Relaxed surfaces of LiI (Fm-3m)

Miller indices refer to the conventional cell with roughly a = 5.9 Å. A slab's termination, or an adsorbate's site, needn't be the most stable one. Unless it was free, the lattice is the bulk crystal's, which may come from another functional.

A (100) slab (5 I and 5 Li atoms), relaxed in r2SCAN+rVV10:
10
Lattice="4.2245 0 0 0 4.2245 0 0 0 26.2286" pbc="T T F"
I 2.112 2.112 7.069
Li 0 0 7.338
Li 2.112 2.112 10.031
I 0 0 10.154
Li 0 0 13.114
I 2.112 2.112 13.114
I 0 0 16.075
Li 2.112 2.112 16.197
Li 0 0 18.89
I 2.112 2.112 19.16

A (110) slab (14 I and 14 Li atoms), relaxed in r2SCAN+rVV10:
28
Lattice="5.9743 0 0 0 8.4489 0 0 0 29.0656" pbc="T T F"
I 2.987 0.009 7.164
Li 0 0.008 7.596
Li 2.987 1.851 9.343
I 0 2.145 9.285
I 0 6.289 9.25
Li 2.987 6.604 9.332
I 2.987 4.222 11.261
Li 0 8.42 11.266
Li 0 4.242 11.37
I 2.987 8.446 11.467
I 0 2.116 13.487
Li 2.987 2.168 13.51
I 0 6.332 13.465
Li 2.987 6.279 13.51
I 2.987 0.005 15.601
Li 0 0.058 15.556
Li 0 4.169 15.555
I 2.987 4.22 15.579
I 0 6.34 17.599
Li 2.987 2.095 17.696
I 0 2.114 17.804
Li 2.987 6.365 17.8
Li 0 4.486 19.723
Li 0 8.182 19.733
I 2.987 0.048 19.816
I 2.987 4.191 19.78
Li 2.987 6.329 21.47
I 0 6.327 21.902

A (210) slab (12 I and 12 Li atoms), relaxed in r2SCAN+rVV10:
24
Lattice="5.9743 0 0 -2.9871 6.6795 0 0 0 28.9748" pbc="T T F"
I 2.987 0.159 7.046
Li 0 0.237 7.492
I 0 2.771 8.472
Li 2.987 2.483 8.643
Li 0 5.476 9.578
I 2.987 5.321 9.76
Li 0 1.432 11.104
I 2.987 1.319 11.199
I 0 4.021 12.475
Li 2.987 4.009 12.538
I 0 0.001 13.8
Li 0 6.638 13.883
Li 0 2.713 15.091
I 2.987 2.671 15.175
Li 2.987 5.342 16.436
I 0 5.33 16.499
I 0 1.352 17.776
Li 2.987 1.24 17.871
I 2.987 4.03 19.215
Li 0 3.876 19.397
Li 0 0.189 20.332
I 0 6.58 20.503
Li 2.987 2.435 21.482
I 0 2.513 21.929

A (311) slab (18 I and 18 Li atoms), relaxed in r2SCAN+rVV10:
36
Lattice="7.317 0 0 2.439 8.0892 0 0 0 30.4919" pbc="T T F"
I 7.765 4.303 7.03
Li 1.469 2.11 8.326
Li 2.544 5.52 8.315
I 4.767 7.393 8.724
I 3.931 3.201 9.001
Li 6.314 4.834 9.316
Li 4.788 0.719 10.087
I 8.493 6.289 10.687
I 7.382 2.177 10.769
Li 3.713 7.679 11.49
Li 2.56 3.641 11.644
I 4.871 5.173 12.548
I 3.661 1.075 12.604
Li 6.112 2.611 13.483
Li 7.306 6.582 13.497
I 1.225 4.05 14.312
I 9.75 8.087 14.341
Li 2.439 1.471 15.246
Li 3.658 5.515 15.246
I 4.884 2.944 16.151
I 6.092 6.98 16.18
Li 6.083 0.33 17.009
Li 7.328 4.449 16.995
I 1.217 1.867 17.888
I 2.446 5.857 17.944
Li 4.757 7.39 18.848
Li 3.604 3.351 19.002
I 4.813 0.764 19.723
I 6.141 4.742 19.805
Li 7.407 2.223 20.405
Li 8.32 6.197 21.175
I 3.386 7.83 21.491
I 2.55 3.638 21.768
Li 3.409 0.831 22.166
Li 4.773 5.511 22.177
I 6.869 6.728 23.461

A (210) slab (24 I and 24 Li atoms), relaxed in r2SCAN+rVV10:
48
Lattice="5.9743 0 0 0 13.3589 0 0 0 30.3107" pbc="T T F"
I 2.987 0.289 7.027
Li 0 0.382 7.47
I 2.987 9.431 8.316
I 0 2.903 8.481
Li 2.987 2.628 8.662
Li 0 9.53 8.796
Li 2.987 12.058 9.409
I 2.987 5.373 9.764
I 0 12.13 9.751
Li 0 5.27 10.092
Li 2.987 8.105 10.849
Li 0 1.489 11.14
I 0 8.009 11.086
I 2.987 1.358 11.191
Li 2.987 4.091 12.361
I 2.987 10.703 12.412
I 0 4.016 12.586
Li 0 10.713 12.58
I 0 0.012 13.82
I 2.987 6.692 13.776
Li 2.987 13.325 13.813
Li 0 6.671 13.956
Li 2.987 9.382 15.008
I 0 9.352 15.126
I 2.987 2.671 15.184
Li 0 2.641 15.303
Li 2.987 5.352 16.354
I 0 5.331 16.535
I 2.987 12.011 16.491
Li 0 12.057 16.498
Li 2.987 1.31 17.73
I 2.987 8.007 17.725
I 0 1.32 17.898
Li 0 7.932 17.949
I 0 10.665 19.12
I 2.987 4.014 19.225
Li 2.987 10.534 19.171
Li 0 3.919 19.462
Li 2.987 6.753 20.219
I 0 6.65 20.547
I 2.987 13.252 20.56
Li 0 13.324 20.902
Li 2.987 2.493 21.515
Li 0 9.396 21.649
I 2.987 9.12 21.83
I 0 2.592 21.995
Li 2.987 11.641 22.841
I 0 11.734 23.283

A (311) slab (18 I and 18 Li atoms), relaxed in r2SCAN+rVV10:
36
Lattice="7.317 0 0 2.439 8.0892 0 0 0 30.4919" pbc="T T F"
Li 3 7.943 7.809
I 2.659 1.425 7.979
I 3.788 5.436 7.969
Li 5.945 6.954 9.11
Li 4.803 3.037 9.172
I 6.118 0.373 9.769
I 7.317 4.41 9.802
Li 1.323 1.908 10.594
Li 2.471 5.77 10.595
I 3.655 3.301 11.704
I 4.87 7.367 11.679
Li 6.17 4.774 12.475
Li 4.891 0.717 12.618
I 7.32 2.2 13.43
I 8.547 6.254 13.423
Li 2.423 3.695 14.41
Li 3.64 7.715 14.388
I 3.658 1.103 15.246
I 4.878 5.148 15.246
Li 6.116 2.581 16.104
Li 7.333 6.6 16.081
I 7.314 0.006 17.062
I 8.526 4.041 17.069
Li 2.426 1.489 17.874
Li 3.586 5.522 18.017
I 4.886 2.928 18.813
I 6.101 6.994 18.788
Li 5.994 0.298 19.898
Li 7.285 4.525 19.897
I 1.199 1.834 20.723
I 2.439 5.885 20.69
Li 4.953 7.259 21.32
Li 3.811 3.341 21.381
I 4.658 0.781 22.513
I 5.968 4.859 22.523
Li 6.756 2.353 22.683

A (110) slab (7 I and 7 Li atoms), relaxed in r2SCAN+rVV10:
14
Lattice="4.2245 0 0 0 5.9743 0 0 0 26.9534" pbc="T T F"
I 0 2.987 7.069
Li 0 0 7.517
Li 2.112 2.987 8.981
I 2.112 0 9.281
I 0 2.987 11.353
Li 0 0 11.458
I 2.112 0 13.477
Li 2.112 2.987 13.477
Li 0 0 15.495
I 0 2.987 15.6
I 2.112 0 17.673
Li 2.112 2.987 17.972
Li 0 0 19.436
I 0 2.987 19.884

A (111) slab (10 I and 10 Li atoms), relaxed in r2SCAN+rVV10:
20
Lattice="4.2245 0 0 0 7.317 0 0 0 31.5263" pbc="T T F"
I 0 1.874 7.169
Li 2.112 2.935 8.495
Li 0 0.159 9.227
I 0 4.89 10.356
I 2.112 1.213 10.788
Li 2.112 5.951 12.155
Li 0 2.461 12.42
I 2.112 3.697 14.005
I 0 7.292 14.081
Li 2.112 1.219 15.763
Li 0 4.878 15.763
I 0 2.464 17.445
I 2.112 6.059 17.522
Li 0 7.295 19.106
Li 2.112 3.805 19.372
I 2.112 1.226 20.738
I 0 4.866 21.17
Li 0 2.28 22.299
Li 2.112 6.821 23.032
I 0 0.565 24.357

A (100) slab (7 I and 7 Li atoms), relaxed in r2SCAN+rVV10 with the first 6 atoms held:
14
Lattice="4.2245 0 0 0 4.2245 0 0 0 32.2029" pbc="T T F"
Li 0 0 13.114
I 2.112 2.112 13.114
I 0 0 16.101
Li 2.112 2.112 16.101
Li 0 0 19.089
I 2.112 2.112 19.089
I 2.112 2.112 7.069
Li 0 0 7.338
Li 2.112 2.112 10.031
I 0 0 10.154
I 0 0 22.049
Li 2.112 2.112 22.171
Li 0 0 24.864
I 2.112 2.112 25.134
